Relaxed structures from a DFT study of these cases:
- a Si dangling bond (backed by one Ge, one O and one Si) with Sb in place of the Si near the interface of HfO2/SiO2 on Si0.75Ge0.25(001) strained to Si
- a Si dangling bond (backed by one Ge, one O and one Si) near the interface of HfO2/SiO2 on Si0.75Ge0.25(001) strained to Si

They can include metastable forms and reference structures, such as a clean host or a free molecule. Learned potentials proposed many of the starting structures, and made any amorphous part.

A periodic cell (Ge22H3Hf33O130SbSi99, charge -2), relaxed in r2SCAN:
288
Lattice="10.8885 0 0 0 10.8885 0 1.0626 -0.3853 38.1647" pbc="T T T"
O 2.893 2.799 0.067
O 8.368 8.166 0.11
Si 4.098 3.9 0.222
Si 9.527 9.31 0.194
Si 1.645 1.786 0.345
Si 2.055 7.104 0.295
Si 4.13 9.429 0.295
Si 7.258 7.019 0.413
Si 7.554 1.843 0.496
Si 9.2 3.615 0.496
Si 0.306 8.195 1.502
Ge 2.891 0.101 1.56
Si 8.577 0.095 1.642
Si 5.736 2.826 1.62
Si 3.134 5.553 1.639
Ge 5.654 8.23 1.649
Ge 8.369 5.438 1.748
Ge 0.13 2.808 1.782
Si 4.362 1.426 2.959
Ge 1.631 4.264 3.014
Si 9.879 6.848 2.974
Si 1.584 9.569 2.99
Ge 7.09 9.664 2.992
Si 4.401 6.85 3.123
Si 9.83 1.34 3.19
Si 6.982 4.139 3.154
Si 5.689 0.099 4.399
Ge 3.006 2.79 4.384
Si 0.287 5.577 4.447
Si 2.985 8.25 4.39
Ge 8.478 8.215 4.375
Si 0.329 0.01 4.492
Si 8.42 2.768 4.455
Si 5.723 5.526 4.537
Si 1.663 1.422 5.835
Si 7.051 1.423 5.791
Si 4.336 4.16 5.818
Si 9.826 4.167 5.793
Si 1.649 6.914 5.796
Si 4.36 9.602 5.793
Si 9.818 9.577 5.808
Si 7.116 6.885 5.854
Si 3.047 0.098 7.2
Ge 8.44 0.064 7.18
Si 0.296 2.81 7.184
Ge 5.692 2.779 7.189
Ge 2.995 5.541 7.207
Si 8.508 5.538 7.193
Ge 0.266 8.217 7.214
Si 5.736 8.256 7.202
Si 9.828 1.455 8.55
Si 4.368 1.428 8.633
Si 1.635 4.164 8.599
Ge 7.106 4.187 8.561
Si 4.411 6.879 8.6
Si 9.813 6.864 8.642
Ge 1.654 9.639 8.598
Si 7.092 9.59 8.608
Si 11.131 0.119 9.948
Si 5.775 0.089 9.981
Ge 8.447 2.765 9.992
Si 3.051 2.861 9.967
Si 0.295 5.508 9.996
Si 5.775 5.539 9.979
Ge 3.027 8.214 10.01
Si 8.46 8.258 9.996
Si 1.63 1.5 11.229
Si 9.782 4.179 11.343
Si 4.452 9.61 11.321
Si 4.467 4.18 11.385
Si 1.629 6.849 11.409
Si 7.125 6.88 11.367
Si 9.794 9.663 11.372
Si 7.091 1.41 11.451
Ge 3.041 0.159 12.552
Ge 11.109 2.76 12.67
Si 3.079 5.544 12.729
Si 11.131 8.248 12.714
Si 5.801 2.808 12.848
Ge 8.474 5.522 12.819
Ge 5.764 8.226 12.774
Si 8.43 0.064 12.858
Si 1.728 9.609 13.888
Ge 1.668 4.153 13.977
Si 4.393 1.376 14.107
Si 9.835 1.403 14.197
Si 4.295 6.948 14.199
Si 9.893 6.918 14.18
Si 7.164 4.135 14.318
Ge 7.1 9.579 14.361
Si 0.627 0.176 15.313
Si 2.719 2.504 15.257
Si 3.328 8.789 15.372
Si 5.124 10.457 15.442
Si 5.894 5.803 15.478
Sb 1.023 6.131 15.483
Si 8.297 7.885 15.638
Si 8.792 2.918 15.671
O 1.674 1.348 15.771
O 7.086 6.828 15.938
O 3.14 3.259 16.63
O 9.824 3.771 16.588
O 7.894 1.971 16.693
O 11.233 10.225 16.707
H 5.405 0.022 16.835
O 5.107 5.456 16.875
O 2.582 8.724 16.875
O 8.902 8.197 17.141
Si 1.297 9.325 17.683
O 6.048 3.285 17.954
O 9.841 5.876 18.002
Si 2.462 3.372 18.104
O 0.918 3.812 18.114
Si 7.481 2.547 18.153
Si 10.153 4.259 18.25
Si 5.13 4.581 18.222
Si 9.78 7.446 18.293
O 11.244 8.171 18.341
O 2.668 1.915 18.796
O 8.718 3.411 18.753
O 3.616 4.34 18.791
O 1.916 10.232 18.883
O 7.091 1.353 19.158
O 5.96 5.376 19.387
Si 2.024 0.747 19.676
O 9.034 7.665 19.766
O 11.403 1.251 20.031
O 10.453 4.534 19.994
O 6.615 9.911 20.179
Si 7.43 0.425 20.402
O 9.052 0.247 20.47
Si 6.29 5.104 20.93
O 2.865 0.542 21.048
Si 10.3 1.002 21.146
Si 9.187 7.911 21.347
O 7.735 4.604 21.439
Hf 5.92 8.694 21.516
O 5.19 4.069 21.56
O 6.19 6.585 21.61
Hf 9.752 4.427 21.7
O 10.28 8.949 21.742
O 7.059 1.056 21.839
O 3.173 5.715 21.814
O 9.934 2.376 22.007
O 4.027 8.207 22.041
O 9.39 6.51 22.221
O 7.806 8.391 22.172
O 2.773 3.097 22.323
Si 3.813 4.318 22.329
O 1.442 7.64 22.321
O 10.931 0.253 22.453
Si 2.913 7.139 22.518
O 5.295 10.228 22.748
Hf 3.096 0.979 22.937
O 11.226 4.722 23.2
Hf 7.541 6.456 23.346
Hf 11.494 9.22 23.27
O 2.502 9.914 23.459
Hf 6.503 0.774 23.707
O 4.849 1.921 23.738
O 1.522 1.752 23.867
Hf 10.351 1.528 24.039
O 3.772 4.557 23.989
O 6.375 4.914 23.967
O 8.783 4.796 24.139
O 5.812 7.534 24.103
O 8.327 1.916 24.165
O 3.259 7.161 24.195
Hf 1.77 3.775 24.274
Hf 4.365 9.122 24.266
Hf 10.354 5.985 24.773
O 8.612 7.359 24.848
O 11.362 7.816 24.805
O 10.565 10.597 24.865
Hf 7.453 3.557 25.137
Hf 4.981 5.886 25.11
O 6.156 10.065 25.055
O 3.668 0.291 25.213
O 10.937 3.027 25.384
O 1.301 5.446 25.534
O 6.51 1.603 25.715
Hf 4.48 2.169 25.862
O 2.648 2.972 26.028
O 5.528 3.97 26.103
Hf 2.065 7.27 26.126
O 3.643 8.715 26.175
O 6.614 6.25 26.465
O 3.677 5.975 26.635
O 8.551 9.724 26.634
O 9.745 5.984 26.69
Hf 8.249 7.527 26.842
Hf 10.467 10.389 26.908
Hf 6.775 10.608 26.898
O 1.404 0.738 27.001
O 7.934 3.718 27.046
O 1.223 9.091 27.003
Hf 2.971 10.433 27.036
O 9.876 1.418 27.192
Hf 0.886 2.681 27.269
O 4.619 0.871 27.513
O 6.437 8.791 27.704
Hf 6.45 4.878 28.019
O 9.924 7.918 28.126
O 1.848 6.847 28.192
O 7.217 1.097 28.346
O 10.342 3.891 28.321
Hf 8.824 2.475 28.511
O 2.188 3.76 28.452
O 4.847 3.644 28.629
Hf 3.318 5.447 28.618
O 7.984 6.132 28.656
Hf 9.918 5.845 28.837
O 5.165 6.365 28.983
O 2.726 9.67 29.003
O 10.566 10.304 29.015
Hf 11.663 8.489 29.102
Hf 5.547 1.845 29.348
O 0.888 1.842 29.506
O 7.251 3.445 29.548
Hf 5.73 8.296 29.528
O 5.356 10.452 29.81
O 3.684 1.472 30.059
O 10.999 6.927 30.246
Hf 2.324 2.951 30.335
O 9.234 1.853 30.41
O 2.848 5.098 30.517
O 7.346 8.188 30.518
Hf 10.858 0.467 30.718
Hf 3.546 10.323 30.658
O 9.507 4.626 30.881
O 4.365 8.439 31.033
O 0.898 9.338 31.019
O 5.821 2.474 31.387
Hf 7.895 3.224 31.528
O 1.908 0.826 31.764
O 1.032 3.659 31.802
Si 10.55 4.475 32.094
Si 7.684 8.395 32.083
O 3.485 3.373 32.21
O 7.057 4.913 32.229
Hf 11.138 7.847 32.273
O 9.855 0.077 32.425
O 2.369 7.191 32.404
O 9.146 7.838 32.352
O 7.436 9.942 32.468
Hf 2.483 5.163 32.603
Si 4.808 2.584 32.664
O 11.21 5.792 32.749
O 7.787 1.697 32.779
O 3.193 9.82 32.849
O 6.479 7.579 32.907
O 4.231 1.109 33.048
Si 8.386 0.237 33.076
Si 2.723 0.457 33.144
O 4.712 5.927 33.096
Hf 4.034 7.931 33.097
O 9.748 3.57 33.214
Si 6.362 5.924 33.246
O 5.43 3.305 33.991
O 11.191 8.702 34.065
O 1.92 0.768 34.477
O 2.423 5.192 34.569
O 8.25 0.061 34.702
O 7.183 5.837 34.657
Si 9.978 3.43 34.872
O 3.401 7.607 34.958
O 11.506 2.876 35.209
O 8.785 2.504 35.409
O 9.636 4.912 35.408
O 9.258 7.471 35.384
O 3.486 2.547 35.475
Si 5.115 2.799 35.529
Si 10.759 8.138 35.509
Si 1.959 1.957 35.593
Si 8.49 6.062 35.616
Si 2.434 6.444 35.595
Si 7.806 1.238 35.721
O 6.193 1.563 35.667
O 11.812 6.967 35.874
O 10.838 9.225 36.745
O 5.467 3.806 36.763
O 1.884 1.283 37.062
O 2.869 5.899 37.065
O 7.896 6.001 37.124
O 8.145 0.79 37.224
H 10.755 3.665 37.339
H 5.845 9.619 37.253
O 4.088 7.941 37.959

A periodic cell (Ge22H3Hf33O130SbSi99, charge -1, net moment 1 μB), relaxed in r2SCAN:
288
Lattice="10.8885 0 0 0 10.8885 0 1.0626 -0.3853 38.1647" pbc="T T T"
O 2.844 2.778 0.067
O 8.315 8.144 0.115
Si 4.05 3.876 0.233
Si 9.477 9.283 0.212
Si 1.599 1.761 0.339
Si 2.002 7.074 0.307
Si 4.074 9.4 0.291
Si 7.208 6.993 0.414
Si 7.505 1.814 0.504
Si 9.144 3.579 0.499
Ge 2.832 0.069 1.55
Si 0.247 8.153 1.507
Si 8.519 0.064 1.644
Si 5.678 2.789 1.615
Si 3.075 5.522 1.645
Ge 5.593 8.195 1.639
Ge 8.306 5.402 1.742
Ge 0.073 2.767 1.774
Si 4.3 1.389 2.945
Ge 1.564 4.226 3.006
Si 9.814 6.802 2.968
Si 1.524 9.534 2.979
Ge 7.026 9.627 2.982
Si 6.917 4.104 3.143
Si 4.341 6.819 3.12
Si 9.774 1.303 3.184
Si 5.617 0.058 4.377
Ge 2.939 2.747 4.362
Si 8.352 2.725 4.425
Si 0.208 5.525 4.436
Si 2.918 8.213 4.371
Ge 8.411 8.169 4.353
Si 0.267 -0.033 4.471
Si 5.654 5.489 4.517
Si 1.594 1.379 5.807
Si 6.981 1.382 5.756
Si 4.266 4.118 5.787
Si 9.742 4.112 5.777
Si 7.047 6.842 5.828
Si 1.572 6.869 5.759
Si 9.751 9.531 5.777
Si 4.29 9.564 5.771
Ge 8.364 0.016 7.13
Si 0.215 2.748 7.147
Ge 5.616 2.73 7.141
Si 2.975 0.059 7.161
Ge 2.913 5.495 7.156
Si 8.421 5.49 7.162
Si 5.662 8.208 7.158
Ge 11.076 8.161 7.17
Si 9.746 1.386 8.513
Si 1.55 4.117 8.542
Ge 7.01 4.136 8.528
Si 4.326 6.831 8.537
Ge 1.579 9.583 8.539
Si 4.3 1.383 8.587
Si 9.731 6.812 8.597
Si 7.013 9.549 8.556
Si 5.698 0.04 9.924
Si 11.044 0.028 9.892
Ge 8.363 2.706 9.931
Si 2.959 2.808 9.892
Si 5.647 5.486 9.924
Si 11.102 5.46 9.934
Ge 2.973 8.184 9.944
Si 8.369 8.201 9.933
Si 1.558 1.413 11.127
Si 4.339 4.122 11.338
Si 9.704 4.124 11.263
Si 1.567 6.816 11.315
Si 6.995 6.841 11.278
Si 4.382 9.57 11.281
Si 9.699 9.58 11.333
Si 7.01 1.351 11.39
Ge 2.966 0.118 12.497
Ge 11.03 2.657 12.529
Si 11.097 8.209 12.644
Si 3.006 5.546 12.667
Ge 8.336 5.468 12.673
Ge 5.688 8.196 12.739
Si 8.347 -0.003 12.794
Si 5.679 2.741 12.756
Ge 1.612 4.034 13.809
Si 1.649 9.602 13.862
Si 9.726 6.881 14.017
Si 4.31 1.327 14.068
Si 9.767 1.338 14.084
Si 7.013 4.1 14.166
Si 4.243 6.91 14.18
Ge 7.042 9.531 14.339
Si 2.659 2.488 15.211
Si 0.549 0.177 15.287
Si 3.261 8.772 15.34
Si 8.753 3.005 15.363
Si 5.85 5.752 15.434
Si 5.059 10.412 15.389
Sb 11.249 5.491 15.531
Si 8.254 7.835 15.602
O 1.582 1.369 15.735
O 9.816 4.1 15.937
O 7.061 6.758 15.883
O 3.041 3.307 16.568
O 8.152 2.187 16.663
O 11.188 10.246 16.701
H 5.294 -0.046 16.799
O 2.474 8.649 16.819
O 5.131 5.39 16.862
O 8.912 8.046 17.108
Si 1.27 9.356 17.668
Si 2.584 3.365 18.115
O 6.459 3.528 18.089
Si 7.845 2.69 18.164
O 10.02 5.888 18.21
O 1.052 3.944 18.256
Si 5.306 4.642 18.271
Si 9.784 7.488 18.361
O 11.217 8.241 18.378
O 2.683 1.888 18.743
O 9.204 3.43 18.704
O 3.813 4.213 18.784
Si 10.482 4.45 18.829
O 1.948 10.251 18.841
O 7.438 1.461 19.114
O 5.927 5.572 19.452
Si 2.059 0.744 19.68
O 8.999 7.742 19.793
O 0.56 1.269 20.054
O 6.66 10.046 20.146
Si 7.525 0.523 20.409
O 10.725 4.698 20.401
O 9.122 0.238 20.604
O 2.919 0.561 21.035
Si 6.369 5.174 20.96
Si 10.383 1.018 21.217
O 7.812 4.518 21.244
Si 9.183 7.976 21.389
Hf 5.984 8.779 21.472
O 5.267 4.141 21.595
O 6.365 6.643 21.674
O 7.068 1.191 21.801
O 3.235 5.741 21.831
O 10.348 8.939 21.767
Hf 9.698 4.443 21.995
O 4.13 8.214 22.045
O 10.016 2.396 22.068
O 9.307 6.562 22.238
O 7.841 8.55 22.218
O 2.835 3.127 22.329
O 1.532 7.679 22.32
Si 3.874 4.348 22.355
O 11.041 0.266 22.498
Si 2.997 7.169 22.536
O 5.386 10.256 22.735
Hf 3.134 1.018 22.946
O 11.274 4.796 23.313
Hf 0.68 9.221 23.293
Hf 7.567 6.618 23.493
O 2.574 9.94 23.45
Hf 6.571 0.833 23.69
O 4.895 1.94 23.733
O 1.578 1.798 23.9
O 3.828 4.58 24.014
O 6.453 4.991 23.983
Hf 10.423 1.524 24.119
O 8.843 4.851 24.117
O 8.396 1.968 24.167
O 3.332 7.19 24.211
O 5.865 7.599 24.202
Hf 1.831 3.811 24.337
Hf 4.426 9.181 24.289
O 11.447 7.815 24.828
Hf 10.415 6.018 24.896
O 8.714 7.438 24.947
O 10.623 10.587 24.897
Hf 5.025 5.908 25.148
O 6.205 10.132 25.054
O 3.703 0.321 25.216
Hf 7.485 3.59 25.175
O 10.984 3.056 25.422
O 1.365 5.466 25.63
O 6.565 1.658 25.703
Hf 4.522 2.183 25.867
O 2.698 3 26.068
O 5.572 3.998 26.099
Hf 2.142 7.303 26.176
O 3.702 8.756 26.193
O 6.685 6.261 26.485
O 3.745 6.009 26.672
O 8.586 9.76 26.683
O 9.776 5.984 26.771
Hf 6.796 -0.255 26.918
Hf 8.283 7.577 26.943
O 1.442 0.761 27.014
O 1.267 9.107 27.032
Hf 10.506 10.405 26.953
O 7.982 3.745 27.066
Hf 3.01 10.461 27.064
O 9.911 1.439 27.197
Hf 0.926 2.701 27.321
O 4.685 0.881 27.511
O 6.484 8.802 27.719
Hf 6.496 4.905 28.053
O 1.931 6.891 28.234
O 9.96 7.937 28.178
O 7.254 1.123 28.351
O 10.376 3.903 28.362
Hf 8.863 2.484 28.538
O 2.225 3.781 28.484
O 4.887 3.673 28.631
Hf 3.37 5.458 28.659
O 8.01 6.163 28.709
Hf 9.942 5.844 28.911
O 5.212 6.383 29.009
O 2.756 9.71 29.03
O 10.606 10.323 29.037
Hf 0.821 8.5 29.14
Hf 5.583 1.872 29.358
O 0.911 1.856 29.509
O 7.287 3.46 29.562
Hf 5.755 8.319 29.55
O 5.399 10.476 29.819
O 3.715 1.497 30.05
O 11.053 6.926 30.273
O 9.265 1.87 30.432
Hf 2.344 2.959 30.363
O 2.889 5.103 30.544
O 7.371 8.197 30.528
Hf 10.886 0.479 30.747
Hf 3.595 10.353 30.68
O 9.526 4.656 30.895
O 4.391 8.461 31.048
O 0.903 9.35 31.049
O 5.837 2.496 31.394
Hf 7.915 3.234 31.555
O 1.935 0.846 31.759
O 1.041 3.674 31.815
Si 10.562 4.491 32.116
Si 7.699 8.394 32.099
O 3.49 3.369 32.23
O 7.06 4.921 32.227
Hf 11.152 7.858 32.308
O 9.867 0.087 32.438
O 2.38 7.201 32.419
O 9.159 7.831 32.361
O 7.452 9.942 32.472
Hf 2.499 5.172 32.625
Si 4.821 2.59 32.673
O 7.79 1.694 32.783
O 11.221 5.801 32.781
O 6.486 7.581 32.912
O 3.197 9.827 32.857
O 4.251 1.103 33.033
Si 8.394 0.237 33.085
Si 2.736 0.466 33.149
O 4.711 5.933 33.097
Hf 4.04 7.94 33.123
O 9.737 3.577 33.212
Si 6.362 5.927 33.248
O 5.431 3.308 34.004
O 11.181 8.718 34.091
O 1.913 0.773 34.465
O 2.43 5.184 34.583
O 8.248 0.056 34.706
O 7.174 5.829 34.658
Si 9.964 3.426 34.88
O 3.402 7.596 34.973
O 11.494 2.876 35.203
O 8.77 2.497 35.409
O 9.624 4.907 35.412
O 9.245 7.463 35.389
O 3.475 2.538 35.47
Si 5.103 2.791 35.538
Si 10.743 8.133 35.527
Si 1.944 1.956 35.59
Si 8.476 6.054 35.621
Si 2.426 6.435 35.609
Si 7.791 1.229 35.724
O 6.178 1.554 35.663
O 11.804 6.963 35.869
O 5.441 3.79 36.78
O 10.812 9.207 36.77
O 1.853 1.269 37.05
O 2.835 5.869 37.075
O 7.865 5.981 37.119
O 8.117 0.769 37.223
H 5.787 9.587 37.245
H 10.697 3.625 37.339
O 4.021 7.919 37.967

A periodic cell (Ge22H3Hf33O130SbSi99, charge +1, net moment 1 μB), relaxed in r2SCAN:
288
Lattice="10.8885 0 0 0 10.8885 0 1.0626 -0.3853 38.1647" pbc="T T T"
O 2.847 2.778 0.1
O 8.319 8.145 0.148
Si 4.054 3.875 0.208
Si 9.482 9.282 0.185
Si 1.596 1.761 0.317
Si 2.006 7.066 0.275
Si 4.08 9.402 0.263
Si 7.212 6.987 0.389
Si 7.509 1.812 0.469
Si 9.153 3.583 0.469
Ge 2.835 0.067 1.538
Si 0.255 8.152 1.49
Si 8.523 0.065 1.629
Si 5.687 2.788 1.601
Si 3.077 5.519 1.633
Ge 5.596 8.194 1.626
Ge 8.313 5.396 1.731
Ge 0.07 2.768 1.765
Si 4.303 1.388 2.922
Si 9.819 6.802 2.943
Ge 1.566 4.224 2.982
Si 1.526 9.533 2.961
Ge 7.028 9.627 2.955
Si 6.922 4.102 3.128
Si 4.341 6.82 3.1
Si 9.77 1.306 3.17
Ge 8.412 8.171 4.344
Si 5.62 0.055 4.37
Ge 2.941 2.748 4.355
Si 8.351 2.726 4.428
Si 0.206 5.519 4.429
Si 2.918 8.213 4.366
Si 0.266 -0.033 4.465
Si 5.657 5.486 4.508
Si 6.982 1.378 5.748
Si 1.573 6.863 5.745
Si 1.595 1.38 5.795
Si 4.267 4.118 5.776
Si 9.742 4.11 5.77
Si 7.049 6.843 5.813
Si 9.75 9.531 5.765
Si 4.292 9.561 5.759
Ge 8.362 0.011 7.139
Ge 5.618 2.728 7.149
Si 2.974 0.055 7.163
Si 0.218 2.748 7.155
Ge 2.912 5.491 7.163
Si 8.419 5.486 7.166
Si 5.665 8.209 7.161
Ge 11.076 8.159 7.172
Si 9.743 1.386 8.513
Si 1.551 4.114 8.547
Ge 7.011 4.132 8.529
Si 4.326 6.831 8.536
Ge 1.578 9.58 8.534
Si 4.297 1.381 8.586
Si 9.728 6.812 8.596
Si 7.013 9.544 8.561
Si 5.696 0.039 9.939
Si 11.044 0.021 9.908
Si 2.955 2.803 9.909
Si 5.647 5.481 9.943
Si 11.102 5.458 9.949
Si 8.366 8.195 9.949
Ge 8.362 2.707 9.954
Ge 2.969 8.186 9.956
Si 1.556 1.407 11.139
Si 9.705 4.125 11.277
Si 1.566 6.817 11.322
Si 6.995 6.835 11.293
Si 4.379 9.568 11.288
Si 9.697 9.571 11.344
Si 7.006 1.352 11.403
Si 4.333 4.12 11.351
Ge 2.961 0.113 12.525
Ge 11.034 2.655 12.559
Si 3 5.543 12.686
Ge 8.335 5.463 12.711
Si 11.095 8.204 12.666
Si 8.34 -0.011 12.813
Si 5.675 2.741 12.78
Ge 5.687 8.195 12.762
Ge 1.602 4.046 13.831
Si 1.646 9.594 13.878
Si 9.73 6.878 14.041
Si 4.304 1.327 14.088
Si 9.761 1.329 14.095
Si 7.004 4.094 14.19
Si 4.238 6.911 14.191
Ge 7.035 9.531 14.358
Si 2.648 2.494 15.237
Si 0.542 0.168 15.312
Si 8.746 2.99 15.391
Si 3.253 8.768 15.369
Si 5.058 10.417 15.419
Si 5.837 5.75 15.465
Sb 11.247 5.486 15.583
Si 8.253 7.833 15.631
O 1.571 1.368 15.728
O 9.813 4.096 15.914
O 7.058 6.756 15.873
O 3.026 3.316 16.58
O 8.157 2.167 16.678
O 11.184 10.231 16.709
H 5.302 -0.04 16.825
O 2.462 8.638 16.827
O 5.106 5.407 16.877
O 8.909 8.046 17.119
Si 1.263 9.347 17.697
O 6.452 3.535 18.035
Si 2.572 3.364 18.138
Si 7.83 2.691 18.18
O 10.014 5.88 18.188
O 1.039 3.946 18.25
Si 5.3 4.641 18.286
Si 9.775 7.477 18.385
O 11.21 8.226 18.382
O 2.672 1.879 18.735
O 9.193 3.435 18.695
O 3.807 4.21 18.792
Si 10.472 4.451 18.849
O 1.949 10.25 18.843
O 7.398 1.477 19.128
O 5.939 5.561 19.451
Si 2.055 0.743 19.695
O 8.984 7.726 19.797
O 11.443 1.266 20.052
O 6.65 10.045 20.144
Si 7.512 0.522 20.417
O 10.718 4.714 20.407
O 9.114 0.249 20.575
O 2.921 0.556 21.036
Si 6.373 5.176 20.971
Si 10.37 1.018 21.214
O 7.815 4.514 21.236
Si 9.18 7.979 21.397
Hf 5.979 8.786 21.488
O 5.267 4.143 21.59
O 6.372 6.65 21.668
O 10.357 8.939 21.735
O 7.068 1.184 21.812
O 3.234 5.739 21.822
Hf 9.691 4.442 22.012
O 4.126 8.213 22.032
O 10.01 2.4 22.058
O 9.304 6.565 22.241
O 7.844 8.562 22.225
O 2.84 3.122 22.325
O 1.53 7.677 22.311
Si 3.873 4.348 22.352
O 11.018 0.262 22.495
Si 2.995 7.167 22.529
O 5.363 10.27 22.741
Hf 3.139 1.016 22.953
O 11.276 4.798 23.309
Hf 0.676 9.216 23.284
O 2.565 9.938 23.448
Hf 7.566 6.627 23.5
Hf 6.564 0.832 23.702
O 4.891 1.946 23.746
O 1.574 1.794 23.89
O 3.824 4.584 24.009
O 6.455 4.995 23.976
Hf 10.419 1.52 24.119
O 8.844 4.849 24.11
O 8.393 1.969 24.166
O 3.331 7.192 24.204
O 5.862 7.605 24.192
Hf 1.83 3.809 24.332
Hf 4.417 9.18 24.291
O 11.447 7.811 24.82
Hf 10.417 6.016 24.896
O 8.718 7.439 24.949
O 10.62 10.582 24.892
Hf 5.023 5.909 25.14
O 6.205 10.13 25.052
O 3.701 0.32 25.212
Hf 7.485 3.591 25.172
O 10.984 3.055 25.416
O 1.366 5.462 25.628
O 6.566 1.654 25.708
Hf 4.527 2.185 25.881
O 2.701 2.993 26.057
O 5.571 3.996 26.087
Hf 2.14 7.3 26.168
O 3.7 8.756 26.191
O 6.685 6.255 26.477
O 3.745 6.007 26.666
O 8.587 9.753 26.681
O 9.774 5.976 26.769
Hf 6.803 -0.264 26.918
Hf 8.283 7.571 26.943
Hf 10.505 10.403 26.947
O 1.439 0.759 27.007
O 1.264 9.102 27.026
O 7.98 3.74 27.063
Hf 3.003 10.458 27.061
O 9.909 1.436 27.188
Hf 0.923 2.698 27.313
O 4.674 0.873 27.51
O 6.482 8.793 27.714
Hf 6.494 4.9 28.047
O 1.926 6.883 28.228
O 9.958 7.927 28.178
O 7.251 1.113 28.35
O 10.374 3.895 28.36
Hf 8.86 2.477 28.531
O 2.226 3.772 28.477
O 4.889 3.648 28.608
Hf 3.362 5.454 28.647
O 8.007 6.154 28.706
Hf 9.939 5.837 28.905
O 5.208 6.369 29.005
O 2.754 9.7 29.021
O 10.604 10.316 29.032
Hf 0.819 8.495 29.131
Hf 5.582 1.862 29.356
O 0.91 1.848 29.507
Hf 5.754 8.307 29.544
O 7.282 3.451 29.558
O 5.392 10.459 29.811
O 3.716 1.486 30.057
O 11.05 6.922 30.274
O 9.26 1.862 30.43
Hf 2.344 2.949 30.354
O 2.89 5.096 30.537
O 7.371 8.188 30.524
Hf 10.884 0.473 30.739
Hf 3.59 10.34 30.671
O 9.521 4.647 30.894
O 4.388 8.448 31.045
O 0.91 9.345 31.041
O 5.84 2.482 31.393
Hf 7.914 3.224 31.544
O 1.934 0.84 31.761
O 1.042 3.671 31.808
Si 10.563 4.487 32.108
Si 7.696 8.391 32.092
O 3.489 3.363 32.227
O 7.061 4.911 32.227
Hf 11.148 7.85 32.285
O 9.868 0.076 32.435
O 2.377 7.195 32.416
O 9.156 7.832 32.369
O 7.444 9.939 32.466
Hf 2.498 5.167 32.606
Si 4.82 2.583 32.664
O 7.794 1.695 32.796
O 11.218 5.796 32.779
O 6.484 7.576 32.909
O 3.203 9.821 32.858
Si 8.394 0.231 33.072
Si 2.738 0.459 33.144
O 4.25 1.105 33.054
O 4.71 5.925 33.096
Hf 4.042 7.935 33.105
O 9.744 3.569 33.212
Si 6.359 5.923 33.236
O 5.431 3.307 33.997
O 11.196 8.703 34.084
O 1.917 0.766 34.467
O 2.419 5.171 34.577
O 8.25 0.045 34.701
O 7.173 5.825 34.654
Si 9.966 3.42 34.865
O 3.404 7.59 34.974
O 11.493 2.873 35.216
O 8.78 2.492 35.424
O 9.627 4.897 35.419
O 9.252 7.457 35.403
O 3.477 2.534 35.493
Si 5.104 2.787 35.517
Si 10.753 8.121 35.508
Si 1.944 1.954 35.574
Si 8.479 6.046 35.599
Si 2.427 6.427 35.585
Si 7.793 1.224 35.7
O 6.181 1.555 35.672
O 11.812 6.963 35.898
O 5.439 3.786 36.773
O 10.807 9.205 36.76
O 1.849 1.27 37.048
O 2.845 5.854 37.062
O 7.869 5.975 37.111
O 8.113 0.757 37.212
H 5.794 9.593 37.225
H 10.732 3.653 37.331
O 4.03 7.915 37.969
